Relaxed crystal structures

Mg3Ni2Mn3O8 (R-3m), relaxed in r2SCAN+U:
{"group": "R-3m", "cell": {"a": 6.053, "c": 14.937}, "sites": [["Mg", "9d", 0.5, 0, 0.5], ["Mn", "9e", 0.5, 0, 0], ["Ni", "3a", 0, 0, 0], ["Ni", "3b", 0, 0, 0.5], ["O", "6c", 0, 0, 0.2447], ["O", "18h", 0.1704, 0.8296, 0.5795]]}

Mg6Ni3Mn2O12 (C2), relaxed in r2SCAN+U:
{"group": "C2", "cell": {"a": 10.299, "b": 5.971, "c": 7.261, "beta": 89.46}, "sites": [["Mn", "4c", 0.166, 0.5, 0.3364], ["Ni", "2a", 0, 0.4916, 0], ["Ni", "4c", 0.163, 0.0019, 0.3248], ["Mg", "4c", 0.2476, 0.248, 0.0005], ["Mg", "4c", 0.9193, 0.2444, 0.3224], ["Mg", "4c", 0.9187, 0.7589, 0.322], ["O", "4c", 0.0856, 0.2571, 0.1733], ["O", "4c", 0.0916, 0.7271, 0.1829], ["O", "4c", 0.8207, 0.0013, 0.1813], ["O", "4c", 0.255, 0.7683, 0.5076], ["O", "2b", 0, 0.5045, 0.5], ["O", "2b", 0, 0.0011, 0.5], ["O", "4c", 0.3334, 0.0014, 0.1667]]}
